Relaxed surfaces of CoBi3N3Sr8 (P4/mmm)

Miller indices refer to the conventional cell with roughly a = 5.2 Å, c = 14.3 Å. A slab's termination, or an adsorbate's site, needn't be the most stable one. Unless it was free, the lattice is the bulk crystal's, which may come from another functional.

A (001) slab (3 Bi, 1 Co, 3 N and 8 Sr atoms, net moment 2.8 μB), relaxed in r2SCAN+rVV10 with the first 5 atoms held:
15
Lattice="5.285 0 0 0 5.285 0 0 0 27.0674" pbc="T T F"
N 0 0 11.505
Sr 2.643 0 11.607
Sr 0 2.643 11.607
Sr 0 0 14.238
Bi 2.643 2.643 14.276
Sr 2.643 0 7.634
Sr 0 2.643 7.634
N 0 0 7.863
Bi 2.643 2.643 9.533
Co 0 0 9.667
N 0 0 16.787
Sr 2.643 0 16.844
Sr 0 2.643 16.844
Bi 2.643 2.643 19.154
Sr 0 0 19.376

A (100) slab (6 Bi, 2 Co, 6 N and 16 Sr atoms, net moment 5.7 μB), relaxed in r2SCAN+rVV10 with the first 15 atoms held:
30
Lattice="5.285 0 0 0 14.2985 0 0 0 23.3275" pbc="T T F"
Bi 2.643 0 10.343
Sr 0 1.953 10.343
Bi 2.643 4.622 10.343
Sr 0 7.149 10.343
Bi 2.643 9.676 10.343
Sr 0 12.345 10.343
Co 0 0 12.985
N 0 1.852 12.985
Sr 2.643 1.953 12.985
Sr 0 4.585 12.985
N 0 7.149 12.985
Sr 2.643 7.149 12.985
Sr 0 9.714 12.985
Sr 2.643 12.345 12.985
N 0 12.447 12.985
Co 0 0 7.674
N 0 1.811 7.75
Sr 2.643 1.945 7.657
Sr 0 4.626 7.679
Sr 0 9.673 7.679
Sr 2.643 12.353 7.657
N 0 12.487 7.75
Sr 2.643 7.149 7.77
N 0 7.149 7.86
Bi 2.643 4.588 15.27
Bi 2.643 9.711 15.27
Sr 0 7.149 15.539
Sr 0 2.127 15.648
Sr 0 12.172 15.648
Bi 2.643 0 15.847

A (101) slab (18 Bi, 6 Co, 18 N and 48 Sr atoms, net moment 19.4 μB), relaxed in r2SCAN+rVV10 with the first 38 atoms held:
90
Lattice="10.5701 0 0 0 15.2439 0 0 0 30.2717" pbc="T T F"
Sr 0 7.279 11.944
Sr 5.285 7.279 11.944
Bi 2.643 1.587 12.657
Bi 7.928 1.587 12.657
Sr 2.643 9.747 12.856
Sr 7.928 9.747 12.856
N 0 9.843 12.891
N 5.285 9.843 12.891
Sr 0 3.957 13.533
Sr 5.285 3.957 13.533
Co 0 11.579 13.533
Co 5.285 11.579 13.533
N 0 13.316 14.175
N 5.285 13.316 14.175
Sr 2.643 13.412 14.211
Sr 7.928 13.412 14.211
Bi 2.643 6.328 14.41
Bi 7.928 6.328 14.41
Sr 0 0.636 15.123
Sr 5.285 0.636 15.123
Sr 0 8.831 15.335
Sr 5.285 8.831 15.335
N 0 3.041 16.012
Sr 2.643 3.041 16.012
N 5.285 3.041 16.012
Sr 7.928 3.041 16.012
Bi 2.643 10.663 16.012
Bi 7.928 10.663 16.012
Sr 0 12.496 16.689
Sr 5.285 12.496 16.689
Sr 0 5.447 16.901
Sr 5.285 5.447 16.901
Bi 2.643 14.999 17.614
Bi 7.928 14.999 17.614
Sr 2.643 7.915 17.813
Sr 7.928 7.915 17.813
N 0 8.01 17.849
N 5.285 8.01 17.849
Sr 2.643 11.298 7.853
Sr 7.928 11.302 7.852
Bi 2.643 3.469 8.013
N 0.002 11.796 8.075
N 5.283 11.796 8.075
Sr 0.241 5.897 8.698
Sr 5.044 5.897 8.698
Sr 2.643 0.1 8.818
Co 0.006 13.422 8.756
Co 5.279 13.422 8.756
Sr 7.928 0.03 9.141
N 5.306 15.152 9.308
N 10.549 15.152 9.308
Bi 7.928 8.049 9.594
Bi 2.643 8.152 9.725
Sr 0.146 2.436 10.048
Sr 5.139 2.436 10.048
Sr 0 10.495 10.268
Sr 5.285 10.495 10.268
Bi 2.643 12.544 10.92
N 5.302 4.904 11.008
N 10.553 4.904 11.008
Bi 7.928 12.504 10.971
Sr 7.928 4.878 11.093
Sr 2.643 4.84 11.156
Sr 0.029 14.394 11.752
Sr 5.256 14.394 11.752
Sr 5.338 2.049 18.362
Sr 10.517 2.049 18.362
Co 0.003 9.754 18.49
Co 5.282 9.754 18.49
N 0.008 11.428 19.207
N 5.277 11.428 19.207
Sr 2.643 11.495 19.241
Sr 7.928 11.49 19.208
Bi 2.643 4.508 19.386
Bi 7.928 4.458 19.357
Sr 0.073 7.139 20.241
Sr 5.213 7.139 20.241
Sr 5.381 14.087 20.19
Sr 10.474 14.087 20.19
Sr 2.643 1.116 20.769
N 0.039 1.389 20.77
N 5.246 1.389 20.77
Sr 7.928 1.067 20.998
Bi 7.928 8.541 21.326
Bi 2.643 8.878 21.436
Sr 0 3.557 21.521
Sr 5.285 3.557 21.521
Sr 5.491 10.701 21.742
Sr 10.364 10.701 21.742
Bi 7.928 13.168 22.177

A (102) slab (9 Bi, 3 Co, 9 N and 24 Sr atoms, net moment 8.9 μB), relaxed in r2SCAN+rVV10 with the first 21 atoms held:
45
Lattice="5.285 0 0 0 17.7812 0 0 0 29.3109" pbc="T T F"
Sr 0 1.036 11.95
Bi 2.643 9.927 11.95
Sr 0 15.184 12.55
Sr 2.643 6.785 12.914
N 0 6.867 12.974
Sr 0 11.498 13.111
Bi 2.643 3.069 13.452
Co 0 8.356 14.075
N 0 17.247 14.075
Sr 2.643 17.247 14.075
Bi 2.643 13.644 14.697
Sr 0 5.214 15.038
N 0 9.845 15.175
Sr 2.643 9.927 15.236
Sr 0 1.528 15.599
Bi 2.643 6.785 16.2
Sr 0 15.676 16.2
Sr 0 12.043 16.8
Sr 2.643 3.644 17.163
N 0 3.726 17.224
Sr 0 8.356 17.361
Sr 0 4.24 7.943
Sr 0 0.294 8.569
Sr 2.643 9.787 8.601
N 0 10.125 8.908
Bi 2.643 6.015 9.365
N 0 2.518 9.694
Sr 2.643 2.557 9.944
Co 0 11.579 9.914
Bi 2.643 16.86 10.51
Sr 0 8.289 10.646
Sr 2.643 13.26 10.816
N 0 12.993 11.039
Sr 0 4.698 11.459
Bi 2.643 0.007 17.799
Co 0 5.244 18.256
Sr 2.643 13.829 18.347
N 0 14.351 18.261
Bi 2.643 10.485 18.566
Sr 0 2.292 19.333
N 0 6.616 19.388
Sr 2.643 7.072 19.442
Sr 0 16.188 19.59
Bi 2.643 3.689 20.89
Sr 0 5.45 21.492
